Relaxed structures: Pnnm FeP2(010) on I4/mmm Ba4Sb2O(101)

4 cells of FeP2(010) on 1 of Ba4Sb2O(101), with [001] along [010]; the film is strained by −3.1% and −3.6% in the plane and +1.4% along its normal. The learned potential PET-MAD placed the film on the substrate, for up to three pairs of terminations. DFT then relaxed up to 6 Å on each side of the interface, with the rest of the substrate held and the rest of the film rigid, and the same atoms of each slab alone.

The interface (20 Ba, 32 Fe, 5 O, 64 P and 10 Sb atoms), relaxed in r2SCAN+rVV10:
131
Lattice="5.2513 0 0 -2.6256 9.4861 0 0 0 60.48" pbc="T T F"
Ba 2.62 7.097 6.649
O -0.006 7.791 6.89
Ba 2.62 0.591 7.819
Sb 2.629 4.114 8.546
Ba 0.001 6.334 9.077
Sb 2.62 8.915 9.819
Ba 0.002 2.838 10.832
O 0 5.814 11.673
Ba 2.626 5.814 11.673
Ba 0 8.801 12.533
Sb 2.626 2.677 13.502
Ba 0 5.087 14.196
Sb 2.626 7.497 14.89
Ba 0 1.374 15.858
O 0 4.361 16.719
Ba 2.626 4.361 16.719
Ba 0 7.347 17.579
Sb 2.626 1.223 18.548
Ba 0 3.634 19.242
Sb 2.626 6.044 19.936
Ba 2.626 9.406 20.905
O 0 2.907 21.765
Ba 2.626 2.907 21.765
Ba 0 5.894 22.625
Sb 0 9.256 23.594
Ba 0 2.18 24.288
Sb 2.626 4.59 24.982
Ba 2.549 7.91 25.846
Ba 2.653 1.449 26.871
O 0.036 1.785 26.995
Ba 0.007 4.391 27.53
Sb -0.202 7.83 28.271
Ba 0.139 0.883 29.651
Sb 2.864 3.185 29.97
Ba 2.254 6.616 30.273
P 0.499 4.085 32.225
P 0.611 8.837 32.229
P -2.065 8.793 32.348
P 3.148 4.066 32.365
Fe 1.885 0.825 33.221
Fe -0.768 5.593 33.214
Fe 1.833 5.564 33.238
Fe 4.496 0.847 33.266
P 0.562 2.462 33.837
P 3.181 2.428 33.885
P 0.552 7.21 33.851
P 3.162 7.179 33.881
P 1.863 0.09 35.224
P 4.499 0.101 35.249
P -0.756 4.837 35.217
P 1.861 4.842 35.243
Fe 0.556 3.268 35.965
Fe 3.18 3.27 35.959
Fe -2.074 8.005 35.97
Fe 0.552 8.014 35.965
P 1.865 1.695 36.725
P 4.495 1.703 36.74
P -0.756 6.436 36.727
P 1.863 6.441 36.739
P 0.555 4.053 38.052
P 3.18 4.053 38.052
P -2.071 8.796 38.052
P 0.555 8.796 38.052
Fe 1.867 0.892 38.81
Fe 4.493 0.892 38.81
Fe -0.759 5.635 38.81
Fe 1.867 5.635 38.81
P 0.556 2.473 39.57
P 3.182 2.473 39.57
P 0.556 7.216 39.57
P 3.182 7.216 39.57
P 1.87 0.103 40.896
P 4.496 0.103 40.896
P -0.755 4.846 40.896
P 1.87 4.846 40.896
Fe 0.557 3.266 41.657
Fe 3.183 3.266 41.657
Fe -2.068 8.009 41.657
Fe 0.557 8.009 41.657
P 1.868 1.683 42.417
P 4.494 1.683 42.417
P -0.758 6.426 42.417
P 1.868 6.426 42.417
P 0.555 4.053 43.749
P 3.18 4.053 43.749
P -2.071 8.796 43.749
P 0.555 8.796 43.749
Fe 1.867 0.892 44.507
Fe 4.493 0.892 44.507
Fe -0.759 5.635 44.507
Fe 1.867 5.635 44.507
P 0.556 2.473 45.268
P 3.182 2.473 45.268
P 0.556 7.216 45.268
P 3.182 7.216 45.268
P 1.87 0.103 46.593
P 4.496 0.103 46.593
P -0.755 4.846 46.593
P 1.87 4.846 46.593
Fe 0.557 3.266 47.354
Fe 3.183 3.266 47.354
Fe -2.068 8.009 47.354
Fe 0.557 8.009 47.354
P 1.868 1.683 48.114
P 4.494 1.683 48.114
P -0.758 6.426 48.114
P 1.868 6.426 48.114
P 0.556 4.065 49.428
P 3.182 4.065 49.428
P -2.069 8.808 49.428
P 0.556 8.808 49.428
Fe 1.868 0.885 50.181
Fe 4.494 0.885 50.181
Fe -0.758 5.628 50.181
Fe 1.868 5.628 50.181
P 0.556 2.462 50.931
P 3.182 2.462 50.931
P 0.556 7.205 50.931
P 3.182 7.205 50.931
P 1.869 0.054 52.27
P 4.495 0.054 52.27
P -0.757 4.797 52.27
P 1.869 4.797 52.27
Fe 0.556 3.183 52.925
Fe 3.182 3.183 52.925
Fe -2.07 7.926 52.925
Fe 0.556 7.926 52.925
P 1.865 1.612 53.865
P 4.491 1.612 53.865
P -0.76 6.355 53.865
P 1.865 6.355 53.865

The strained slab of Pnnm FeP2(010) alone (32 Fe and 64 P atoms), relaxed in r2SCAN+rVV10:
96
Lattice="5.2513 0 0 -2.6256 9.4861 0 0 0 35.84" pbc="T T F"
P 0.555 4.044 7.096
P 3.178 4.044 7.097
P -2.072 8.787 7.097
P 0.554 8.787 7.096
Fe 1.867 0.856 8.073
Fe 4.492 0.856 8.073
Fe -0.759 5.599 8.073
Fe 1.867 5.599 8.074
P 0.554 2.495 8.696
P 3.18 2.495 8.697
P 0.554 7.238 8.696
P 3.18 7.238 8.696
P 1.867 0.116 10.06
P 4.493 0.116 10.06
P -0.759 4.859 10.06
P 1.867 4.859 10.06
Fe 0.554 3.292 10.809
Fe 3.18 3.292 10.809
Fe -2.071 8.035 10.809
Fe 0.554 8.035 10.809
P 1.867 1.721 11.564
P 4.492 1.721 11.564
P -0.759 6.464 11.564
P 1.867 6.464 11.564
P 0.554 4.081 12.889
P 3.18 4.081 12.889
P -2.071 8.824 12.889
P 0.554 8.824 12.889
Fe 1.867 0.92 13.647
Fe 4.492 0.92 13.647
Fe -0.759 5.663 13.647
Fe 1.867 5.663 13.647
P 0.556 2.501 14.408
P 3.182 2.501 14.408
P 0.556 7.244 14.408
P 3.182 7.244 14.408
P 1.87 0.131 15.734
P 4.496 0.131 15.734
P -0.755 4.873 15.734
P 1.87 4.873 15.734
Fe 0.557 3.294 16.495
Fe 3.183 3.294 16.495
Fe -2.068 8.037 16.495
Fe 0.557 8.037 16.495
P 1.868 1.711 17.254
P 4.494 1.711 17.254
P -0.758 6.454 17.254
P 1.868 6.454 17.254
P 0.554 4.081 18.587
P 3.18 4.081 18.587
P -2.071 8.824 18.587
P 0.554 8.824 18.587
Fe 1.867 0.92 19.345
Fe 4.492 0.92 19.345
Fe -0.759 5.663 19.345
Fe 1.867 5.663 19.345
P 0.556 2.501 20.106
P 3.182 2.501 20.106
P 0.556 7.244 20.106
P 3.182 7.244 20.106
P 1.87 0.131 21.431
P 4.496 0.131 21.431
P -0.755 4.873 21.431
P 1.87 4.873 21.431
Fe 0.557 3.294 22.192
Fe 3.183 3.294 22.192
Fe -2.068 8.037 22.192
Fe 0.557 8.037 22.192
P 1.868 1.711 22.952
P 4.494 1.711 22.952
P -0.758 6.454 22.952
P 1.868 6.454 22.952
P 0.556 4.093 24.265
P 3.182 4.093 24.265
P -2.07 8.836 24.265
P 0.556 8.836 24.265
Fe 1.868 0.913 25.019
Fe 4.494 0.913 25.019
Fe -0.758 5.655 25.019
Fe 1.868 5.655 25.019
P 0.556 2.49 25.769
P 3.182 2.49 25.769
P 0.556 7.233 25.769
P 3.182 7.233 25.769
P 1.869 0.082 27.108
P 4.495 0.082 27.108
P -0.757 4.825 27.108
P 1.869 4.825 27.108
Fe 0.556 3.211 27.763
Fe 3.181 3.211 27.763
Fe -2.07 7.954 27.763
Fe 0.556 7.954 27.763
P 1.865 1.64 28.703
P 4.491 1.64 28.703
P -0.76 6.383 28.703
P 1.865 6.383 28.703

The interface (20 Ba, 32 Fe, 5 O, 64 P and 10 Sb atoms), relaxed in r2SCAN+rVV10:
131
Lattice="5.2513 0 0 -2.6256 9.4861 0 0 0 60.48" pbc="T T F"
Ba 2.621 0.869 6.54
Sb 2.624 3.951 7.456
Ba -0.004 6.231 7.573
Sb 2.619 8.864 8.264
Ba -0.003 2.645 9.565
O -0.003 6.107 10.176
Ba 2.623 5.836 10.288
Ba -0.001 8.694 11.045
Sb 2.626 2.677 12.097
Ba 0 5.087 12.791
Sb 2.626 7.497 13.486
Ba 0 1.374 14.454
O 0 4.361 15.314
Ba 2.626 4.361 15.314
Ba 0 7.347 16.175
Sb 2.626 1.223 17.143
Ba 0 3.634 17.837
Sb 2.626 6.044 18.532
Ba 2.626 9.406 19.5
O 0 2.907 20.361
Ba 2.626 2.907 20.361
Ba 0 5.894 21.221
Sb 0 9.256 22.189
Ba 0 2.18 22.884
Sb 2.626 4.59 23.578
Ba 2.626 7.953 24.546
O 0 1.454 25.407
Ba 2.626 1.454 25.407
Ba 0.002 4.443 26.222
Sb 0.008 7.843 27.136
Ba 0.004 0.895 28.058
Sb 2.628 3.193 28.428
Ba 2.641 6.595 29.362
O 2.645 8.943 30.098
Ba 0.012 9.466 30.464
P 1.344 2.252 32.372
P 3.966 2.252 32.37
P -1.281 6.938 32.417
P 1.339 6.939 32.419
Fe 2.655 8.501 33.329
Fe 0.03 3.759 33.36
Fe 2.656 3.768 33.367
Fe 0.03 8.475 33.39
P 1.349 0.646 33.97
P 3.962 0.647 33.968
P -1.282 5.379 34.006
P 1.342 5.379 34.006
P 0.03 3.012 35.348
P 2.656 7.757 35.334
P 2.656 3.014 35.351
P 0.031 7.763 35.382
Fe 1.343 1.444 36.093
Fe 3.969 1.444 36.093
Fe -1.284 6.189 36.102
Fe 1.345 6.189 36.102
P 2.656 9.357 36.846
P 0.031 4.617 36.856
P 2.656 4.616 36.858
P 0.031 9.367 36.869
P 1.344 2.235 38.18
P 3.97 2.235 38.18
P -1.282 6.978 38.18
P 1.344 6.978 38.18
Fe 0.031 3.816 38.938
Fe 2.656 3.816 38.938
Fe 0.031 8.559 38.938
Fe 2.656 8.559 38.938
P 1.346 0.654 39.699
P 3.971 0.654 39.699
P -1.28 5.397 39.699
P 1.346 5.397 39.699
P 0.034 3.027 41.025
P 2.66 3.027 41.025
P 0.034 7.77 41.025
P 2.66 7.77 41.025
Fe 1.347 1.448 41.786
Fe 3.972 1.448 41.786
Fe -1.279 6.191 41.786
Fe 1.347 6.191 41.786
P 0.032 4.607 42.545
P 2.658 4.607 42.545
P 0.032 9.351 42.545
P 2.658 9.351 42.545
P 1.344 2.235 43.878
P 3.97 2.235 43.878
P -1.282 6.978 43.878
P 1.344 6.978 43.878
Fe 0.031 3.816 44.636
Fe 2.656 3.816 44.636
Fe 0.031 8.559 44.636
Fe 2.656 8.559 44.636
P 1.346 0.654 45.397
P 3.971 0.654 45.397
P -1.28 5.397 45.397
P 1.346 5.397 45.397
P 0.034 3.027 46.722
P 2.66 3.027 46.722
P 0.034 7.77 46.722
P 2.66 7.77 46.722
Fe 1.347 1.448 47.483
Fe 3.972 1.448 47.483
Fe -1.279 6.191 47.483
Fe 1.347 6.191 47.483
P 0.032 4.607 48.243
P 2.658 4.607 48.243
P 0.032 9.351 48.243
P 2.658 9.351 48.243
P 1.346 2.247 49.556
P 3.971 2.247 49.556
P -1.28 6.99 49.556
P 1.346 6.99 49.556
Fe 0.032 3.809 50.31
Fe 2.657 3.809 50.31
Fe 0.032 8.552 50.31
Fe 2.657 8.552 50.31
P 1.346 0.643 51.06
P 3.971 0.643 51.06
P -1.28 5.386 51.06
P 1.346 5.386 51.06
P 0.033 2.979 52.399
P 2.659 2.979 52.399
P 0.033 7.722 52.399
P 2.659 7.722 52.399
Fe 1.345 1.365 53.054
Fe 3.971 1.365 53.054
Fe -1.28 6.108 53.054
Fe 1.345 6.108 53.054
P 0.029 4.537 53.994
P 2.655 4.537 53.994
P 0.029 9.28 53.994
P 2.655 9.28 53.994
